Relaxed structures: Al0.75Ga0.25N/In0.125Al0.875N on Al0.5Ga0.5N(0001)

Each layer is strained to the substrate's lattice, and an alloy is one quasirandom cell.

Bulk In0.125Al0.875N, strained in its (0001) plane (In0.125Al0.875N), relaxed in r2SCAN+rVV10:
{"group": "Cm", "cell": {"a": 10.884, "b": 6.284, "c": 10.168, "beta": 90.0}, "sites": [["Al", "2a", 0.165, 0, 0.6292], ["Al", "2a", 0.1651, 0.5, 0.1312], ["Al", "2a", 0.1677, 0, 0.126], ["Al", "2a", 0.3331, 0, 0.3768], ["Al", "2a", 0.3343, 0, 0.8777], ["Al", "2a", 0.3364, 0.5, 0.3714], ["Al", "4b", 0.0817, 0.2491, 0.8823], ["Al", "4b", 0.0836, 0.246, 0.3704], ["Al", "4b", 0.4173, 0.2463, 0.1298], ["Al", "4b", 0.418, 0.2484, 0.6218], ["In", "2a", 0.1619, 0.5, 0.6194], ["In", "2a", 0.3344, 0.5, 0.8772], ["N", "2a", 0.1535, 0.5, 0.9442], ["N", "2a", 0.1665, 0, 0.4388], ["N", "2a", 0.1671, 0.5, 0.4113], ["N", "2a", 0.1679, 0, 0.9383], ["N", "2a", 0.3322, 0, 0.1905], ["N", "2a", 0.3336, 0, 0.6858], ["N", "2a", 0.3349, 0.5, 0.1833], ["N", "2a", 0.3456, 0.5, 0.6701], ["N", "4b", 0.0755, 0.2305, 0.6956], ["N", "4b", 0.0835, 0.246, 0.1854], ["N", "4b", 0.4186, 0.2484, 0.4333], ["N", "4b", 0.4221, 0.2285, 0.9459]]}

A superlattice of the two layers (39 Al, 5 Ga, 4 In and 48 N atoms), relaxed in r2SCAN:
96
Lattice="6.284 0 0 -3.142 5.4421 0 0 0 30.2906" pbc="T T T"
N 1.588 0.885 0.638
N 4.697 0.884 0.643
N 3.142 3.623 0.602
N 0.001 3.623 0.868
Al 0.002 1.773 1.249
Al 3.141 1.808 1.233
Al -1.593 4.535 1.278
Al 1.594 4.534 1.283
N 0.002 1.746 3.142
N 3.14 1.81 3.145
N -1.623 4.555 3.157
N 1.622 4.552 3.165
Al 4.712 0.904 3.746
Ga -0.003 3.615 3.718
Al 1.573 0.901 3.755
Al 3.145 3.616 3.757
N 4.711 0.942 5.639
N 3.178 3.602 5.641
N 1.574 0.901 5.658
N -0.034 3.604 5.673
Al 0.001 1.808 6.237
Al 3.142 1.81 6.238
Al -1.573 4.53 6.246
Ga 1.573 4.53 6.252
N 0 1.851 8.127
N 3.142 1.851 8.126
N -1.571 4.495 8.147
N 1.571 4.496 8.206
Ga 1.57 0.906 8.76
Ga 4.714 0.914 8.769
Al -0.007 3.623 8.763
Al 3.149 3.625 8.757
N 3.145 3.626 10.649
N 1.57 0.91 10.717
N 4.714 0.913 10.723
N -0.003 3.625 10.668
Al -1.577 4.528 11.249
Al 1.577 4.528 11.242
Al 0 1.821 11.281
Al 3.142 1.828 11.259
N 3.141 1.831 13.143
N -1.613 4.549 13.135
N 1.613 4.548 13.131
N 0.001 1.783 13.181
Al 1.595 0.902 13.724
Al 4.689 0.902 13.722
Al 3.142 3.625 13.756
Ga 0.001 3.655 13.759
N 1.704 0.845 15.597
N 4.58 0.845 15.595
N 3.142 3.623 15.674
N 0 3.777 15.706
In 0 1.788 16.308
Al 3.142 1.806 16.283
Al -1.588 4.561 16.267
Al 1.588 4.562 16.267
N 3.142 1.817 18.241
N -1.7 4.63 18.158
N 1.7 4.63 18.158
N 0 1.686 18.413
Al 3.142 3.65 18.825
Al 1.581 0.901 18.898
Al 4.702 0.901 18.898
In 0 3.687 18.908
N 1.582 0.892 20.81
N 4.701 0.892 20.81
N 3.142 3.633 20.755
N 0 3.629 21.025
Al 0 1.787 21.43
Al 3.142 1.821 21.382
Al -1.595 4.536 21.441
Al 1.594 4.536 21.441
N 0 1.802 23.34
N 3.142 1.831 23.271
N -1.596 4.537 23.319
N 1.596 4.537 23.319
Al 1.594 0.905 23.879
Al 4.69 0.905 23.878
Al 0 3.65 23.864
Al 3.142 3.621 23.917
N 1.706 0.85 25.745
N 4.578 0.85 25.745
N 3.142 3.618 25.82
N 0 3.776 25.763
In 0 1.806 26.436
Al 3.142 1.807 26.431
Al -1.578 4.556 26.386
Al 1.578 4.556 26.386
N -1.695 4.62 28.282
N 1.696 4.621 28.282
N 3.142 1.814 28.376
N 0 1.681 28.541
Al 1.584 0.894 29.021
Al 4.7 0.893 29.023
Al 3.142 3.645 28.955
In 0.001 3.681 29.046

A superlattice of the two layers (39 Al, 6 Ga, 3 In and 48 N atoms), relaxed in r2SCAN:
96
Lattice="6.284 0 0 -3.142 5.4421 0 0 0 30.2906" pbc="T T T"
N 0.003 1.746 0.629
N 3.141 1.809 0.631
N -1.622 4.555 0.644
N 1.622 4.552 0.652
Al 1.573 0.9 1.246
Al 4.712 0.903 1.238
Ga -0.002 3.615 1.21
Al 3.146 3.615 1.247
N 4.711 0.94 3.134
N 3.178 3.6 3.134
N 1.574 0.899 3.153
N -0.034 3.603 3.168
Al 0.001 1.805 3.736
Al 3.142 1.81 3.735
Al -1.574 4.528 3.744
Ga 1.574 4.527 3.751
N 0 1.848 5.629
N 3.142 1.85 5.627
N -1.573 4.491 5.649
N 1.572 4.492 5.709
Ga 1.571 0.902 6.264
Ga 4.712 0.91 6.275
Al -0.007 3.621 6.268
Al 3.148 3.621 6.269
N 1.571 0.904 8.221
N 4.711 0.907 8.231
N -0.004 3.622 8.176
N 3.144 3.621 8.171
Al 0.001 1.814 8.779
Al 3.14 1.816 8.78
Al -1.573 4.527 8.768
Al 1.572 4.525 8.765
N 0.002 1.775 10.669
N 3.138 1.814 10.672
N 1.602 4.548 10.666
N -1.605 4.551 10.662
Al 1.575 0.907 11.262
Al 4.707 0.91 11.251
Ga -0.004 3.625 11.287
Al 3.143 3.619 11.259
N 4.703 0.951 13.144
N 3.175 3.598 13.15
N 1.579 0.91 13.164
N -0.036 3.608 13.251
Al -0.001 1.782 13.763
Al 3.14 1.812 13.781
Al -1.598 4.551 13.766
Ga 1.594 4.55 13.773
N -0.003 1.664 15.643
N -1.701 4.61 15.644
N 3.141 1.813 15.717
N 1.694 4.61 15.709
Al 1.558 0.902 16.309
Al 4.722 0.91 16.323
In -0.013 3.62 16.342
Al 3.147 3.636 16.316
N 1.565 0.91 18.237
N 4.721 0.915 18.245
N 3.147 3.636 18.229
N 0 3.63 18.465
Al 3.142 1.824 18.823
Al 0.002 1.799 18.904
Al -1.592 4.549 18.883
Al 1.595 4.548 18.876
N 3.142 1.831 20.72
N 0.002 1.809 20.808
N -1.592 4.547 20.768
N 1.594 4.546 20.764
Al 1.597 0.91 21.342
Al 4.689 0.909 21.339
Al 0.002 3.66 21.324
Al 3.143 3.628 21.363
N 1.707 0.855 23.21
N 4.579 0.855 23.208
N 0.001 3.783 23.226
N 3.143 3.624 23.277
In 0 1.812 23.901
Al 3.143 1.813 23.897
Al -1.577 4.56 23.853
Al 1.58 4.56 23.852
N 3.144 1.817 25.847
N -1.694 4.622 25.752
N 1.697 4.623 25.752
N 0.001 1.684 26.01
Al 3.143 3.648 26.43
Al 1.585 0.896 26.494
Al 4.702 0.896 26.496
In 0.002 3.684 26.522
N 1.588 0.885 28.408
N 4.699 0.885 28.412
N 3.143 3.625 28.373
N 0.002 3.623 28.639
Al 0.002 1.774 29.023
Al 3.142 1.808 29.006
Al -1.592 4.536 29.053
Al 1.594 4.534 29.057
